Relaxed point defects in YAl3C3 (R3m)

Each is one defect in a periodic cell, named by the atoms that it adds and removes. Nearby atoms may have rearranged, and its site needn't be the most stable one. Unless it was free, the lattice is the bulk crystal's, which may come from another functional.

One Al vacancy (Al26C27Y9, net moment 1 μB), relaxed in r2SCAN:
62
Lattice="-1.7117 4.9414 -8.6772 -3.4235 3.9531 8.6772 17.1174 -13.8358 8.6772" pbc="T T T"
C 0.004 3.939 -4.357
Al 5.13 -0.987 -4.11
Al -1.709 4.943 -4.124
Al 0.092 1.924 -3.939
Al 6.848 -1.976 -2.329
Al -0.011 3.978 -2.333
C 5.137 -0.991 -1.758
C -1.72 4.936 -1.754
C -0.138 2.054 -1.718
Y 0.034 0.02 -0.07
Y 3.388 0.021 -0.073
Y 1.712 2.924 -0.073
Y 10.272 -5.929 0.032
Y 5.14 -2.962 0.016
Y 8.554 -2.967 0.043
C 3.424 -1.966 1.446
C 0.009 3.949 1.446
C 13.701 -7.908 1.471
C 8.55 -4.942 1.48
C 6.845 -1.978 1.478
C 1.708 0.986 1.453
Al 12.009 -6.917 2.343
Al 6.823 -3.96 2.33
Al 1.715 -0.997 2.315
Al 5.117 -1.006 2.33
Al -0.006 1.984 2.315
Al -1.695 4.951 2.302
C -1.714 4.94 4.236
C 11.99 -6.909 4.329
C 6.828 -3.951 4.328
C 5.127 -1.006 4.328
C -0.01 1.987 4.32
C 3.42 1.975 4.307
Al 11.977 -8.898 4.554
Al 10.27 -5.93 4.561
Al 8.553 -2.967 4.554
Al 3.422 -0.005 4.567
Al 5.038 -3.021 4.748
Al -1.711 3.071 4.738
Al 13.692 -9.884 6.344
Al 11.958 -6.94 6.349
Al 10.239 -3.964 6.349
Al 0.017 1.955 6.345
Al 6.873 -3.959 6.352
Al 5.143 -0.963 6.352
C 11.99 -8.9 6.928
C 10.265 -5.933 6.921
C 8.558 -2.956 6.928
C 3.422 0.003 6.919
C 5.27 -2.887 6.968
C -1.714 2.807 6.959
Y 15.4 -10.871 8.688
Y 13.692 -7.911 8.688
Y 8.554 -4.944 8.72
C 13.693 -9.883 10.146
C 11.984 -6.911 10.148
C 6.842 -3.96 10.157
Al 11.997 -8.872 11.02
Al 10.29 -5.918 10.988
Al 5.12 -2.974 10.982
C 11.993 -8.892 13.006
C 10.27 -5.93 12.985
